Relaxed structures: Fd-3m LaMg2(111) on Pm-3m TmIn3(111)

1 cell of LaMg2(111) on 1 of TmIn3(111), with [1-10] along [10-1]; the film is strained by +4.0% and +4.0% in the plane and −3.2% along its normal. The learned potential PET-MAD placed the film on the substrate, for up to three pairs of terminations. DFT then relaxed up to 6 Å on each side of the interface, with the rest of the substrate held and the rest of the film rigid, and the same atoms of each slab alone.

The interface (15 In, 6 La, 12 Mg and 5 Tm atoms), relaxed in r2SCAN+rVV10:
38
Lattice="6.4407 0 0 -3.2204 5.5778 0 0 0 40.32" pbc="T T F"
In 1.623 0.941 7.294
In 4.816 0.94 7.295
In 3.223 3.693 7.296
Tm -0.001 3.72 7.509
In 3.218 0.028 10.052
In 1.629 2.777 10.057
In 4.807 2.777 10.056
Tm -3.22 5.576 10.138
In 0 1.859 12.74
Tm 3.22 1.859 12.74
In -1.61 4.648 12.74
In 1.61 4.648 12.74
In 1.62 0.929 15.379
In 4.822 0.934 15.375
Tm 0.005 3.715 15.362
In 3.225 3.71 15.38
Tm -3.213 5.574 17.947
In 3.226 0.055 17.977
In 1.673 2.753 17.984
In 4.786 2.756 17.979
La 0.002 3.721 20.564
La 3.237 1.846 20.914
Mg -3.212 5.575 21.052
Mg 0.017 1.84 23.463
Mg 1.638 4.647 23.462
Mg -1.611 4.651 23.466
La 3.235 1.853 25.137
Mg 0.026 3.709 25.888
La -3.196 5.565 26.585
Mg -1.582 2.774 28.337
Mg 1.634 2.774 28.333
Mg 0.025 5.564 28.34
La -3.201 5.568 30.194
Mg 3.242 1.842 30.733
La 0.012 3.701 31.426
Mg 1.624 0.913 33.091
Mg 4.841 0.913 33.096
Mg 3.233 3.701 33.089

The strained slab of Fd-3m LaMg2(111) alone (6 La and 12 Mg atoms), relaxed in r2SCAN+rVV10:
18
Lattice="6.4407 0 0 -3.2204 5.5778 0 0 0 25.6" pbc="T T F"
La 0.028 3.712 6.535
Mg -0.002 0.01 6.839
La 3.225 1.866 7.619
Mg 0.01 1.836 9.391
Mg -1.619 4.662 9.378
Mg 1.644 4.666 9.391
La 3.243 1.856 11.16
Mg 0.012 3.722 11.819
La 0.01 0 12.516
Mg 3.231 0 14.271
Mg -1.596 2.787 14.267
Mg 1.62 2.787 14.264
La 0.005 0.003 16.125
Mg 3.227 1.855 16.664
La -0.003 3.714 17.356
Mg 1.609 0.926 19.022
Mg 4.827 0.926 19.026
Mg 3.219 3.714 19.02

The interface (15 In, 6 La, 12 Mg and 5 Tm atoms), relaxed in r2SCAN+rVV10:
38
Lattice="6.4407 0 0 -3.2204 5.5778 0 0 0 40.32" pbc="T T F"
In 1.623 0.941 7.406
In 4.816 0.94 7.408
In 3.223 3.693 7.409
Tm -0.001 3.72 7.621
In 3.218 0.028 10.165
In 1.629 2.777 10.169
In 4.807 2.777 10.169
Tm -3.22 5.576 10.251
In 0 1.859 12.852
Tm 3.22 1.859 12.852
In -1.61 4.648 12.852
In 1.61 4.648 12.852
In 1.635 0.94 15.507
In 4.81 0.943 15.471
Tm 0.015 3.72 15.495
In 3.23 3.7 15.47
Tm 3.188 5.544 17.981
In 4.823 2.766 18.132
In 1.56 2.821 18.234
In 0.016 5.492 18.242
Mg 3.211 1.841 20.527
Mg 0.06 1.816 20.636
Mg -1.611 4.686 20.637
La 1.625 4.634 22.097
Mg -1.568 2.79 22.943
La 1.683 0.95 23.655
Mg 4.895 0.943 25.36
Mg 0.062 3.728 25.357
Mg 3.281 3.73 25.363
La 1.675 0.941 27.114
Mg 1.668 4.663 27.808
La -1.55 2.8 28.505
Mg 0.076 0.019 30.226
Mg 3.269 0.023 30.231
Mg 1.673 2.783 30.229
La -1.547 2.803 31.932
Mg 1.671 0.936 32.768
La 1.67 4.651 33.054

The strained slab of Fd-3m LaMg2(111) alone (6 La and 12 Mg atoms), relaxed in r2SCAN+rVV10:
18
Lattice="6.4407 0 0 -3.2204 5.5778 0 0 0 25.6" pbc="T T F"
Mg 0.016 1.849 6.516
Mg 3.24 1.847 6.51
Mg -1.589 4.636 6.51
La 1.624 4.64 8.293
Mg -1.591 2.78 8.898
La 1.623 0.927 9.407
Mg 4.853 0.927 11.326
Mg 0.02 3.712 11.323
Mg 3.24 3.714 11.329
La 1.633 0.925 13.08
Mg 1.626 4.647 13.774
La -1.591 2.784 14.471
Mg 0.034 0.003 16.192
Mg 3.227 0.007 16.197
Mg 1.631 2.767 16.195
La -1.589 2.787 17.898
Mg 1.629 0.92 18.734
La 1.628 4.634 19.02
